Relaxed point defects in MoSi (P4/nmm)

Each is one defect in a periodic cell, named by the atoms that it adds and removes. Nearby atoms may have rearranged, and its site needn't be the most stable one. Unless it was free, the lattice is the bulk crystal's, which may come from another functional.

Mg in place of one Mo atom (MgMo31Si32), relaxed in r2SCAN:
64
Lattice="6.3619 6.3619 -5.5029 6.3619 -6.3619 -5.5029 -6.3619 -6.3619 -5.5029" pbc="T T T"
Si 3.97 -5.567 -13.083
Mo 2.388 -7.148 -11.823
Mo 2.388 -3.986 -11.823
Mo 5.564 -3.974 -11.831
Mo 0.795 -8.743 -10.195
Mo 0.795 -5.567 -10.196
Mo 3.987 -5.567 -10.193
Mo 0.795 -2.39 -10.195
Mo 3.999 -2.409 -10.195
Mo 7.157 -2.396 -10.193
Mg 0.795 0.795 -10.248
Mo 3.981 0.795 -10.195
Mo 7.157 0.795 -10.196
Mo 10.333 0.795 -10.195
Si -0.852 -10.281 -8.937
Si -0.798 -7.153 -8.941
Si 2.388 -7.153 -8.941
Si -0.798 -3.981 -8.941
Si 2.388 -3.981 -8.941
Si 5.578 -3.988 -8.925
Si -0.852 -0.852 -8.937
Si 2.443 -0.852 -8.937
Si 5.571 -0.798 -8.941
Si 8.743 -0.798 -8.941
Si -2.409 -8.724 -7.562
Si 0.795 -8.742 -7.58
Si -2.387 -5.567 -7.557
Si 0.795 -5.567 -7.57
Si 3.977 -5.567 -7.557
Si -2.409 -2.409 -7.562
Si 0.795 -2.392 -7.58
Si 4 -2.409 -7.562
Si 7.157 -2.387 -7.557
Si 3.982 0.795 -7.58
Si 7.157 0.795 -7.57
Si 7.157 3.977 -7.557
Si 0.795 0.795 -7.494
Mo -3.953 -7.18 -6.325
Mo -0.786 -7.16 -6.32
Mo 2.376 -7.16 -6.32
Mo -3.953 -3.953 -6.325
Mo -0.786 -3.974 -6.32
Mo 2.376 -3.974 -6.32
Mo 5.543 -3.953 -6.325
Mo -0.797 -0.797 -6.328
Mo 2.388 -0.797 -6.328
Mo 5.564 -0.786 -6.32
Mo 2.388 2.388 -6.328
Mo 5.564 2.376 -6.32
Mo -2.363 -2.363 -4.692
Mo 0.795 -2.375 -4.69
Mo 3.953 -2.363 -4.692
Mo 0.795 0.795 -4.684
Mo 3.966 0.795 -4.69
Mo 3.953 3.953 -4.692
Si -0.791 -3.973 -3.438
Si 2.381 -3.973 -3.438
Si -3.919 -3.919 -3.434
Si -0.783 -0.783 -3.422
Si 2.374 -0.783 -3.422
Si 2.374 2.374 -3.422
Si -2.362 -2.362 -2.059
Si 0.795 0.795 -2.04
Mo -0.818 -0.818 -0.822

Mg in place of one Si atom (MgMo32Si31), relaxed in r2SCAN:
64
Lattice="6.3619 6.3619 -5.5029 6.3619 -6.3619 -5.5029 -6.3619 -6.3619 -5.5029" pbc="T T T"
Si 4.027 -5.567 -13.052
Si 7.157 -2.436 -13.052
Mo 2.381 -7.154 -11.821
Mo 2.381 -3.979 -11.821
Mo 5.518 -3.927 -11.76
Mo 0.795 0.795 -10.306
Mo 0.795 -8.747 -10.2
Mo 0.795 -5.567 -10.191
Mo 3.958 -5.567 -10.186
Mo 0.795 -2.386 -10.2
Mo 3.973 -2.382 -10.194
Mo 7.157 -2.368 -10.186
Mo 3.977 0.795 -10.2
Mo 7.157 0.795 -10.191
Mo 10.337 0.795 -10.2
Si -0.798 -10.335 -8.959
Si -0.798 -0.798 -8.959
Si 2.389 -0.798 -8.959
Si -0.784 -7.163 -8.937
Si 2.374 -7.163 -8.937
Si -0.784 -3.97 -8.937
Si 2.374 -3.97 -8.937
Si 5.567 -3.977 -8.943
Si 5.561 -0.784 -8.937
Si 8.753 -0.784 -8.937
Si 5.561 2.374 -8.937
Si 8.753 2.374 -8.937
Si -2.388 -8.745 -7.572
Si -2.378 -5.567 -7.574
Si 0.795 -5.567 -7.567
Si 3.969 -5.567 -7.574
Si -2.388 -2.388 -7.572
Si 3.979 -2.388 -7.572
Si 7.157 -2.378 -7.574
Mg 0.795 0.795 -7.599
Si 7.157 0.795 -7.567
Si 0.795 -2.335 -7.549
Si 3.926 0.795 -7.549
Mo -3.971 -7.162 -6.325
Mo -0.792 -7.152 -6.318
Mo 2.383 -7.152 -6.318
Mo -3.971 -3.971 -6.325
Mo -0.792 -3.981 -6.318
Mo 2.383 -3.981 -6.318
Mo 5.562 -3.971 -6.325
Mo -0.844 -0.844 -6.257
Mo 2.435 -0.844 -6.257
Mo 5.572 -0.792 -6.318
Mo 2.435 2.435 -6.257
Mo 5.572 2.383 -6.318
Mo -2.389 -2.389 -4.691
Mo 0.795 -2.404 -4.683
Mo 3.98 -2.389 -4.691
Mo 0.795 0.795 -4.691
Mo 3.994 0.795 -4.683
Mo 3.98 3.98 -4.691
Si -3.973 -3.973 -3.456
Si -0.794 -0.794 -3.44
Si 2.385 -0.794 -3.44
Si 2.385 2.385 -3.44
Si -2.383 -2.383 -2.069
Si 0.795 -2.393 -2.071
Si 0.795 0.795 -2.076
Mo -0.8 -0.8 -0.822
